Relaxed structures from a DFT study of gaseous W(CO)4(OH2); name: aquatetracarbonyltungsten

They can include metastable forms and fragments. An ion may have rearranged or come apart. Learned potentials proposed many of the starting structures.

The neutral form of W(CO)4(OH2) (4 C, 2 H, 5 O and 1 W atoms, singlet), relaxed in ωB97X-D3(BJ):
12
pbc="F F F"
W -0.057 -0.018 -0.028
C 0.214 1.58 -1.266
O 0.427 2.536 -1.859
C -0.167 -1.424 1.446
O -0.167 -2.126 2.35
C -0.561 1.275 1.335
O -0.898 2.037 2.133
C 1.763 0.293 0.573
O 2.857 0.453 0.904
O -1.008 -1.311 -1.595
H -1.273 -2.228 -1.475
H -1.13 -1.067 -2.517

The cation of W(CO)4(OH2) (4 C, 2 H, 5 O and 1 W atoms, charge +1, doublet), relaxed in ωB97X-D3(BJ):
12
pbc="F F F"
W -0.002 -0.006 -0.006
C 0.113 1.586 -1.325
O 0.202 2.488 -2.001
C -0.101 -1.573 1.345
O -0.131 -2.393 2.123
C -0.568 1.264 1.45
O -0.92 1.974 2.26
C 1.876 0.385 0.604
O 2.945 0.585 0.923
O -0.97 -1.226 -1.528
H -1.262 -2.14 -1.418
H -1.182 -0.944 -2.427

The anion of W(CO)4(OH2) (4 C, 2 H, 5 O and 1 W atoms, charge -1, doublet), relaxed in ωB97X-D3(BJ):
12
pbc="F F F"
W -0.38 0.137 0.097
C -0.48 1.643 -1.257
O -0.539 2.532 -2.01
C -0.861 -1.324 1.419
O -1.14 -2.141 2.203
C -0.347 1.433 1.539
O -0.298 2.21 2.408
C 1.538 0.069 0.297
O 2.7 0.068 0.46
O -0.453 -1.487 -1.714
H 0.054 -2.135 -1.211
H 0.204 -1.005 -2.231
